Relaxed point defects in TiGe2 (Cmcm)

Each is one defect in a periodic cell, named by the atoms that it adds and removes. Nearby atoms may have rearranged, and its site needn't be the most stable one. Unless it was free, the lattice is the bulk crystal's, which may come from another functional.

One interstitial H atom (Ge8HTi4), relaxed in r2SCAN with the lattice free:
13
Lattice="3.6864 -0.0029 3.6741 3.6864 -0.003 -3.6741 1.8374 7.3043 -0.0001" pbc="T T T"
Ti 3.658 1.56 -2.784
Ge 5.506 3.624 -2.742
Ge 1.902 0.793 -0.919
Ge 5.459 0.829 -0.919
Ge 3.645 3.632 -0.919
Ge 7.332 3.793 -0.919
Ti 5.478 5.724 -0.919
Ti 3.658 1.56 0.946
Ge 5.506 3.624 0.903
Ge 3.649 6.368 0.925
Ge 7.336 6.365 0.91
H 4.021 2.024 2.755
Ti 5.521 5.711 2.755
